Relaxed structures: PbTiO3/YGaO3 on LSAT(001)

Each layer is strained to the substrate's lattice, and an alloy is one ordered cell. In a superlattice, the layers' middles were held while the interfaces relaxed.

Bulk YGaO3, strained in its (001) plane, started from a⁻a⁻c⁺ tilts (YGaO3), relaxed in r2SCAN:
{"group": "Pnma", "cell": {"a": 5.463, "b": 7.465, "c": 5.463}, "sites": [["Ga", "4a", 0, 0, 0], ["O", "4c", 0.0354, 0.25, 0.106], ["O", "8d", 0.1986, 0.0538, 0.6983], ["Y", "4c", 0.0595, 0.75, 0.4879]]}

Bulk YGaO3, strained in its (001) plane, started from a⁻a⁻c⁻ tilts (YGaO3), relaxed in r2SCAN:
{"group": "C2/c", "cell": {"a": 9.166, "b": 5.463, "c": 5.463, "beta": 125.32}, "sites": [["Ga", "4c", 0.25, 0.25, 0], ["O", "4e", 0, 0.1654, 0.75], ["O", "8f", 0.2114, 0.4444, 0.6562], ["Y", "4e", 0, 0.242, 0.25]]}

A superlattice of the two layers (13 Ga, 72 O, 11 Pb, 11 Ti and 13 Y atoms), relaxed in r2SCAN:
120
Lattice="5.463 0 0 0 5.463 0 0 -0.0027 46.2948" pbc="T T T"
Ti 5.393 0.066 0.04
Ga 2.765 2.813 0.012
O 3.844 1.091 0.162
O 4.412 3.827 0.162
O 2.567 2.683 2.006
Pb 5.443 2.825 2.045
O 0.175 5.435 1.986
Pb 2.707 0.095 2.057
O 4.078 4.08 3.944
Ti 0.007 0.057 4.037
O 4.123 1.345 3.951
Ti 2.705 2.791 3.975
O 1.434 1.259 4.089
O 1.301 4.002 4.089
Pb 2.735 0.08 6.019
O 2.786 2.689 6.022
Pb 5.433 2.802 6.018
O 5.414 5.427 6.016
Ti 0 -0.001 8.012
O 3.958 1.226 8.014
O 1.227 1.504 8.011
Ti 2.732 2.731 8.012
O 4.236 3.957 8.014
O 1.505 4.235 8.011
Pb 0 2.73 10.016
O 2.728 2.73 10.016
O 0.003 5.462 10.016
Pb 2.731 5.462 10.016
O 1.505 1.225 12.021
O 4.236 1.503 12.017
Ti 2.732 2.73 12.019
O 1.227 3.957 12.021
O 3.958 4.235 12.017
Ti 0 5.462 12.019
Pb 0 2.73 14.022
O 2.735 2.73 14.022
Pb 2.732 5.461 14.022
O 5.46 5.461 14.022
Ti 0.02 0.05 16.025
O 3.964 1.231 16.044
O 1.244 1.444 16
Ti 2.747 2.78 16.02
O 4.178 3.972 16.044
O 1.43 4.159 15.991
Pb 2.774 0.126 18.04
O 2.607 2.677 18.037
Pb 0.062 2.847 17.995
O 0.037 5.398 18.039
O 4.246 1.505 19.866
Ti 5.456 0.071 20.047
Ti 2.741 2.826 20.042
O 3.805 4.318 20.046
O 1.157 3.884 20.094
O 1.563 1.076 20.25
O 2.962 2.544 21.952
O 5.093 5.461 21.979
Y 2.829 0.24 22.058
Pb 0.012 2.791 22.059
O 1.768 4.419 23.547
O 1.173 1.568 23.681
Ga 2.722 2.715 23.923
Ga 0.095 5.397 23.913
O 3.87 1.09 24.205
O 4.389 3.832 24.285
Y 2.824 5.149 25.741
O 0.581 0.144 25.799
Y 5.429 2.376 25.771
O 2.184 2.936 25.789
O 3.836 1.088 27.206
O 4.4 3.804 27.234
Ga 2.754 2.738 27.641
Ga 0.01 5.445 27.643
O 1.096 1.64 28.03
O 1.661 4.368 28.058
Y 2.667 0.321 29.503
O 3.322 2.529 29.502
Y 0.077 3.051 29.494
O 4.884 5.267 29.5
O 1.083 1.644 30.964
O 1.648 4.375 30.964
Ga 2.732 2.729 31.365
Ga 0 5.46 31.365
O 3.815 1.082 31.767
O 4.38 3.814 31.767
O 0.579 0.191 33.231
Y 5.397 2.404 33.231
O 2.152 2.922 33.231
Y 2.798 5.136 33.231
O 3.815 1.082 34.696
O 4.38 3.814 34.696
Ga 2.732 2.729 35.098
Ga 0 5.46 35.098
O 1.083 1.644 35.499
O 1.648 4.375 35.499
Y 2.665 0.322 36.964
O 3.311 2.535 36.964
Y 0.066 3.054 36.964
O 4.884 5.267 36.964
O 1.085 1.645 38.425
O 1.649 4.375 38.425
Ga 0.003 -0.001 38.824
Ga 2.731 2.73 38.827
O 3.818 1.085 39.23
O 4.379 3.817 39.232
O 0.588 0.194 40.684
Y 5.394 2.405 40.692
O 2.152 2.923 40.692
Y 2.806 5.136 40.693
O 3.818 1.079 42.156
O 4.391 3.813 42.161
Ga 0.017 5.458 42.537
Ga 2.723 2.729 42.553
O 1.086 1.639 42.965
O 1.65 4.378 42.959
Y 2.674 0.323 44.43
O 3.275 2.559 44.397
Y 0.056 3.05 44.43
O 4.939 5.302 44.401
O 1.151 1.547 45.931
O 1.58 4.311 45.92
